Relaxed surfaces of La2Pd5Ge2 (P4/mmm)

Miller indices refer to the conventional cell with roughly a = 4.4 Å, c = 9.0 Å. A slab's termination, or an adsorbate's site, needn't be the most stable one. Unless it was free, the lattice is the bulk crystal's, which may come from another functional.

A (112) slab (8 Ge, 8 La and 20 Pd atoms), relaxed in RPBE:
36
Lattice="6.2725 0 0 0 11.1219 0 0 0 24.8659" pbc="T T F"
Ge 0 0.905 7.781
La 0 7.425 8.472
La 3.136 2.097 8.58
Pd 1.497 10.166 8.579
Pd 4.775 10.166 8.579
Pd 1.703 4.981 8.698
Pd 4.57 4.981 8.698
Pd 3.136 7.537 8.796
Ge 0 3.113 9.048
Ge 3.136 10.163 10.441
Pd 1.457 8.377 11.048
Pd 4.815 8.377 11.048
La 0 0.223 11.11
Pd 0 5.792 11.11
Pd 1.511 3.191 11.151
Pd 4.762 3.191 11.151
La 3.136 5.795 11.19
Ge 3.136 1.345 11.753
Ge 0 8.517 13.113
La 0 4.067 13.676
Pd 1.625 6.671 13.715
Pd 4.647 6.671 13.715
Pd 1.679 1.486 13.818
Pd 4.593 1.486 13.818
Pd 3.136 4.07 13.756
La 3.136 9.639 13.756
Ge 0 10.821 14.425
Ge 3.136 6.749 15.818
Pd 0 2.325 16.07
Pd 1.434 4.881 16.168
Pd 4.839 4.881 16.168
La 0 7.765 16.286
Pd 1.639 10.819 16.287
Pd 4.633 10.819 16.287
La 3.136 2.437 16.394
Ge 3.136 8.957 17.085

A (112) slab with H added as an adsorbate (8 Ge, 1 H, 8 La and 20 Pd atoms), relaxed in RPBE with the first 18 atoms held:
37
Lattice="6.2725 0 0 0 11.1219 0 0 0 24.8659" pbc="T T F"
Ge 0 0.905 6.531
La 0 7.425 7.222
La 3.136 2.097 7.33
Pd 1.497 10.166 7.329
Pd 4.775 10.166 7.329
Pd 1.703 4.981 7.448
Pd 4.57 4.981 7.448
Pd 3.136 7.537 7.546
Ge 0 3.113 7.798
Ge 3.136 10.163 9.191
Pd 1.457 8.377 9.798
Pd 4.815 8.377 9.798
La 0 0.223 9.86
Pd 1.511 3.191 9.901
Pd 4.762 3.191 9.901
Pd 0 5.792 9.86
La 3.136 5.795 9.94
Ge 3.136 1.345 10.503
Ge 0 8.561 11.858
La 0 4.07 12.414
Pd 1.589 6.67 12.446
Pd 4.684 6.67 12.446
Pd 3.136 4.075 12.529
La 3.136 9.641 12.494
Pd 1.68 1.503 12.565
Pd 4.593 1.503 12.565
Ge 0 10.85 13.192
Ge 3.136 6.762 14.509
Pd 0 2.31 14.833
Pd 1.457 4.886 14.917
Pd 4.816 4.886 14.917
La 0 7.85 15.02
Pd 1.656 10.819 15.035
Pd 4.617 10.819 15.035
La 3.136 2.385 15.125
H 0 3.954 15.687
Ge 3.136 8.937 15.841

A (112) slab with H added as an adsorbate (8 Ge, 1 H, 8 La and 20 Pd atoms), relaxed in RPBE with the first 18 atoms held:
37
Lattice="6.2725 0 0 0 11.1219 0 0 0 24.8659" pbc="T T F"
Ge 0 0.905 6.531
La 0 7.425 7.222
La 3.136 2.097 7.33
Pd 1.497 10.166 7.329
Pd 4.775 10.166 7.329
Pd 1.703 4.981 7.448
Pd 4.57 4.981 7.448
Pd 3.136 7.537 7.546
Ge 0 3.113 7.798
Ge 3.136 10.163 9.191
Pd 1.457 8.377 9.798
Pd 4.815 8.377 9.798
La 0 0.223 9.86
Pd 1.511 3.191 9.901
Pd 4.762 3.191 9.901
Pd 0 5.792 9.86
La 3.136 5.795 9.94
Ge 3.136 1.345 10.503
Ge 0 8.556 11.86
La 0 4.07 12.421
Pd 1.601 6.68 12.439
Pd 4.672 6.68 12.439
La 3.136 9.65 12.502
Pd 1.678 1.496 12.568
Pd 4.595 1.496 12.568
Pd 3.136 4.068 12.559
Ge 0 10.824 13.177
Ge 3.137 6.797 14.51
Pd 0 2.286 14.798
Pd 1.471 4.877 14.894
Pd 4.802 4.876 14.894
La 0 7.824 15.049
Pd 1.638 10.827 15.048
Pd 4.635 10.827 15.048
La 3.137 2.372 15.156
Ge 3.137 8.958 15.84
H 0 5.038 15.898

A (112) slab with H added as an adsorbate (8 Ge, 1 H, 8 La and 20 Pd atoms), relaxed in RPBE with the first 18 atoms held:
37
Lattice="6.2725 0 0 0 11.1219 0 0 0 24.8659" pbc="T T F"
Ge 0 0.905 6.531
La 0 7.425 7.222
La 3.136 2.097 7.33
Pd 1.497 10.166 7.329
Pd 4.775 10.166 7.329
Pd 1.703 4.981 7.448
Pd 4.57 4.981 7.448
Pd 3.136 7.537 7.546
Ge 0 3.113 7.798
Ge 3.136 10.163 9.191
Pd 1.457 8.377 9.798
Pd 4.815 8.377 9.798
La 0 0.223 9.86
Pd 1.511 3.191 9.901
Pd 4.762 3.191 9.901
Pd 0 5.792 9.86
La 3.136 5.795 9.94
Ge 3.136 1.345 10.503
Ge 0 8.544 11.864
La 0 4.069 12.439
Pd 1.627 6.691 12.447
Pd 4.645 6.691 12.447
Pd 1.688 1.51 12.549
Pd 4.584 1.51 12.549
Pd 3.136 4.085 12.515
La 3.136 9.641 12.555
Ge 0 10.878 13.157
Ge 3.136 6.595 14.527
Pd 0 2.257 14.813
Pd 1.411 4.801 14.968
Pd 4.861 4.801 14.968
La 0 7.671 14.988
Pd 1.645 10.789 15.013
Pd 4.628 10.789 15.013
La 3.136 2.376 15.146
Ge 3.136 8.9 15.762
H 3.136 8.404 17.261
